Relaxed structures: Pnma TlAgTe(101) on P42/mnm SnO2(101)

1 cell of TlAgTe(101) on 2 of SnO2(101), with [010] along [010]; the film is strained by −2.2% and −2.5% in the plane and +3.3% along its normal. The learned potential PET-MAD placed the film on the substrate, for up to three pairs of terminations. DFT then relaxed up to 6 Å on each side of the interface, with the rest of the substrate held and the rest of the film rigid, and the same atoms of each slab alone.

The interface (16 Ag, 56 O, 28 Sn, 16 Te and 16 Tl atoms), relaxed in r2SCAN+rVV10:
132
Lattice="4.7519 0 0 0 11.4633 0 0 0 56" pbc="T T F"
O 0.876 0.989 7.058
O 1.494 3.851 7.057
O 0.876 6.72 7.058
O 1.494 9.583 7.057
Sn 2.195 2.227 7.931
Sn 0.182 5.092 7.931
Sn 2.195 7.959 7.931
Sn 0.182 10.824 7.931
O 3.286 0.513 8.629
O 3.84 3.379 8.631
O 3.286 6.245 8.629
O 3.84 9.11 8.631
O 1.455 2.027 9.812
O 0.92 4.892 9.813
O 1.455 7.759 9.812
O 0.92 10.623 9.813
Sn 2.407 0.357 10.538
Sn 4.72 3.222 10.539
Sn 2.407 6.088 10.538
Sn 4.72 8.953 10.539
O 3.825 1.568 11.359
O 3.3 4.433 11.357
O 3.825 7.3 11.359
O 3.3 10.165 11.357
O 1.452 0.232 12.386
O 0.923 3.098 12.386
O 1.452 5.964 12.386
O 0.923 8.829 12.386
Sn 0 1.436 13.198
Sn 2.376 4.302 13.198
Sn 0 7.168 13.198
Sn 2.376 10.034 13.198
O 3.3 2.64 14.01
O 3.828 5.506 14.01
O 3.3 8.372 14.01
O 3.828 11.238 14.01
O 0.923 1.306 15.043
O 1.452 4.172 15.043
O 0.923 7.037 15.043
O 1.452 9.903 15.043
Sn 2.376 2.51 15.855
Sn 0 5.376 15.855
Sn 2.376 8.242 15.855
Sn 0 11.107 15.855
O 3.3 0.848 16.667
O 3.828 3.714 16.667
O 3.3 6.58 16.667
O 3.828 9.446 16.667
O 1.452 2.38 17.7
O 0.923 5.246 17.7
O 1.452 8.111 17.7
O 0.923 10.977 17.7
Sn 2.376 0.718 18.512
Sn 0 3.584 18.512
Sn 2.376 6.45 18.512
Sn 0 9.316 18.512
O 3.828 1.922 19.324
O 3.3 4.788 19.324
O 3.828 7.654 19.324
O 3.3 10.52 19.324
O 1.431 0.589 20.344
O 0.928 3.46 20.36
O 1.464 6.315 20.363
O 0.914 9.171 20.355
Sn 2.33 10.396 21.133
Sn 0.017 1.81 21.165
Sn 2.37 4.665 21.199
Sn 0.008 7.485 21.162
O 3.789 0.141 21.912
O 3.311 8.752 21.872
O 3.288 2.971 21.951
O 3.826 5.856 22.011
O 1.414 4.48 23.049
O 0.894 7.415 23.036
O 0.926 1.585 23.05
O 1.452 10.249 23.053
Sn 2.489 8.525 23.683
Sn 4.595 11.362 23.738
Sn 2.456 2.794 23.805
Sn 4.679 5.707 23.934
O 3.251 6.992 24.626
O 3.785 9.787 24.634
O 3.383 1.207 24.704
O 3.759 4.04 24.676
Tl 0.537 2.878 26.255
Te 1.024 6.01 26.636
Ag 3.276 0.461 26.933
Tl 3.499 8.452 26.888
Ag 3.417 5.318 27.932
Te 0.942 10.816 27.868
Te 3.434 2.705 28.847
Ag 1.036 8.391 29.213
Ag 1.023 1.492 29.894
Te 3.397 7.272 30.216
Tl 1.02 4.837 30.292
Tl 3.369 10.865 30.381
Tl 1.014 8.918 32.414
Tl 3.387 3.368 32.506
Te 1.013 0.996 32.661
Ag 3.39 6.731 32.93
Ag 3.387 0.184 33.951
Te 1.012 5.62 33.979
Ag 1.012 3.001 34.924
Te 3.389 9.026 34.894
Ag 1.013 7.912 35.946
Te 3.389 2.192 36.216
Tl 1.011 11.268 36.358
Tl 3.387 5.729 36.459
Tl 1.014 3.804 38.434
Tl 3.387 9.717 38.526
Te 1.013 7.345 38.681
Ag 3.39 1.617 38.95
Te 1.012 0.506 39.999
Ag 3.387 6.534 39.971
Te 3.389 3.912 40.914
Ag 1.012 9.35 40.944
Ag 1.013 2.798 41.966
Te 3.389 8.541 42.236
Tl 1.011 6.154 42.378
Tl 3.387 0.615 42.479
Tl 1.017 10.268 44.17
Tl 3.384 4.469 44.448
Te 1.013 2.097 44.661
Ag 3.394 8.22 45.122
Te 1.017 6.522 45.873
Ag 3.391 1.731 46.236
Ag 0.997 9.116 46.882
Ag 0.999 3.868 47.047
Te 3.375 10.481 47.127
Tl 3.389 6.668 48.312
Te 3.377 3.4 48.546
Tl 1 1.017 48.921

The strained slab of Pnma TlAgTe(101) alone (16 Ag, 16 Te and 16 Tl atoms), relaxed in r2SCAN+rVV10:
48
Lattice="4.7519 0 0 0 11.4633 0 0 0 36" pbc="T T F"
Tl 3.36 8.484 6.708
Te 0.99 6.089 6.964
Tl 0.979 2.867 7.196
Te 0.983 10.57 8.258
Ag 3.367 5.632 8.406
Ag 3.36 0.456 8.516
Ag 0.974 7.886 9.207
Te 3.354 2.996 9.619
Ag 0.979 1.311 10.323
Te 3.352 7.491 10.789
Tl 0.979 5.114 10.981
Tl 3.356 10.783 11.247
Tl 0.981 8.93 12.966
Tl 3.354 3.38 13.059
Te 0.98 1.008 13.213
Ag 3.357 6.743 13.483
Ag 3.354 0.196 14.503
Te 0.98 5.631 14.531
Te 3.356 9.037 15.446
Ag 0.979 3.012 15.476
Ag 0.98 7.923 16.498
Te 3.356 2.203 16.768
Tl 0.978 11.28 16.91
Tl 3.354 5.741 17.011
Tl 0.981 3.816 18.987
Tl 3.354 9.729 19.079
Te 0.98 7.357 19.233
Ag 3.357 1.629 19.503
Ag 3.354 6.545 20.524
Te 0.98 0.517 20.552
Te 3.356 3.923 21.466
Ag 0.979 9.362 21.497
Ag 0.98 2.809 22.518
Te 3.356 8.552 22.788
Tl 0.978 6.166 22.93
Tl 3.354 0.627 23.031
Tl 0.984 10.28 24.722
Tl 3.351 4.481 25
Te 0.98 2.109 25.214
Ag 3.361 8.232 25.674
Te 0.984 6.533 26.426
Ag 3.358 1.743 26.789
Ag 0.963 9.128 27.434
Ag 0.966 3.879 27.599
Te 3.342 10.493 27.679
Tl 3.356 6.68 28.865
Te 3.344 3.412 29.099
Tl 0.967 1.029 29.473
